Relaxed structures: Cu(001) on LaAlO3(11−20) (rhombohedral perovskite structure)

The metal film is strained to fit the substrate, and the learned potential PET-MAD placed it. DFT then relaxed the substrate's upper half and the film's two nearest planes, with the rest of the film rigid.

The interface (8 Al, 24 Cu, 8 La and 24 O atoms), relaxed in r2SCAN+rVV10:
64
Lattice="-0.0136 5.3435 0 -7.5637 0 0 0 0 28.2035" pbc="T T F"
O -3.806 1.671 5.5
O -7.553 3.668 5.5
La -1.898 2.67 6.418
O -1.905 5.341 6.412
La -5.68 2.669 6.457
O -5.687 5.342 6.539
Al -3.764 0.216 6.594
Al -0.032 5.124 6.594
O -0.057 1.429 7.616
O -3.74 3.911 7.615
O -3.719 1.197 8.091
O -0.078 4.144 8.091
O -5.68 2.671 9.063
Al -7.558 2.665 9.187
Al -3.802 2.677 9.187
La -5.687 5.342 9.209
La -1.904 5.342 9.22
O -1.898 2.671 9.293
O -7.461 1.261 10.464
O -3.898 4.082 10.464
O -3.891 1.411 10.614
O -7.468 3.933 10.614
O -1.893 0.003 11.785
Al -7.549 0.01 11.886
Al -3.796 0 11.89
La -5.678 2.676 11.858
La -1.9 2.678 11.858
O -5.67 0.001 12.004
O -0.063 1.498 12.98
O -3.729 3.893 13.041
O -3.74 1.208 13.462
O -0.058 4.16 13.451
O -5.679 2.683 14.444
Al -0.017 2.549 14.451
Al -3.772 2.802 14.486
La -1.891 0.003 14.642
O -1.893 2.675 14.552
La -5.677 5.341 14.61
O -7.54 1.086 15.519
O -3.805 4.163 15.706
Cu -7.528 1.413 17.414
Cu -5.034 4.029 17.41
Cu -2.493 4.036 17.421
Cu -4.971 1.396 17.53
Cu -2.527 1.397 17.535
Cu -7.544 4.035 17.457
Cu -6.267 0.036 19.11
Cu -3.749 0.024 19.144
Cu -1.225 0.038 19.11
Cu -6.278 2.73 19.125
Cu -1.229 2.729 19.127
Cu -3.755 2.745 19.16
Cu -7.531 1.386 20.837
Cu -5.01 1.386 20.837
Cu -2.489 1.386 20.837
Cu -7.538 4.058 20.837
Cu -5.017 4.058 20.837
Cu -2.496 4.058 20.837
Cu -6.267 0.05 22.617
Cu -3.746 0.05 22.617
Cu -1.225 0.05 22.617
Cu -6.274 2.722 22.617
Cu -3.753 2.722 22.617
Cu -1.232 2.722 22.617

The substrate's slab alone (8 Al, 8 La and 24 O atoms), relaxed in r2SCAN+rVV10:
40
Lattice="-0.0136 5.3435 0 -7.5637 0 0 0 0 28.2035" pbc="T T F"
O -3.806 1.671 5.5
O -7.553 3.668 5.5
La -1.898 2.67 6.418
O -1.905 5.341 6.412
La -5.68 2.669 6.457
O -5.687 5.342 6.539
Al -3.764 0.216 6.594
Al -0.032 5.124 6.594
O -0.057 1.429 7.616
O -3.74 3.911 7.615
O -3.719 1.197 8.091
O -0.078 4.144 8.091
O -5.68 2.671 9.063
Al -7.558 2.665 9.187
Al -3.802 2.677 9.187
La -5.687 5.342 9.209
La -1.904 5.342 9.22
O -1.898 2.671 9.293
O -7.461 1.261 10.464
O -3.898 4.082 10.464
O -3.891 1.411 10.614
O -7.468 3.933 10.614
O -1.905 5.343 11.786
Al -3.795 0.005 11.891
La -5.68 2.671 11.869
La -1.899 2.671 11.858
Al -7.565 5.337 11.891
O -5.673 0 12.015
O -0.071 1.473 12.986
O -3.726 3.869 12.986
O -3.733 1.239 13.462
O -0.062 4.102 13.462
Al -0.025 2.452 14.483
O -5.68 2.67 14.538
Al -3.771 2.888 14.483
La -5.687 5.342 14.621
O -1.898 2.671 14.664
La -1.905 5.341 14.659
O -7.547 0.997 15.577
O -3.814 4.343 15.577

The strained film alone (24 Cu atoms), relaxed in r2SCAN+rVV10:
24
Lattice="-0.0136 5.3435 0 -7.5637 0 0 0 0 28.2035" pbc="T T F"
Cu -5.119 2.562 17.797
Cu -2.598 2.562 17.797
Cu -0.076 2.562 17.797
Cu -5.126 5.234 17.797
Cu -2.604 5.234 17.797
Cu -0.083 5.234 17.797
Cu -6.376 1.226 19.44
Cu -3.855 1.226 19.44
Cu -1.333 1.226 19.44
Cu -6.383 3.898 19.44
Cu -3.861 3.898 19.44
Cu -1.34 3.898 19.44
Cu -5.117 2.563 21.152
Cu -2.596 2.563 21.152
Cu -0.074 2.563 21.152
Cu -5.124 5.235 21.152
Cu -2.603 5.235 21.152
Cu -0.081 5.235 21.152
Cu -6.374 1.227 22.933
Cu -3.853 1.227 22.933
Cu -1.332 1.227 22.933
Cu -6.381 3.899 22.933
Cu -3.86 3.899 22.933
Cu -1.339 3.899 22.933
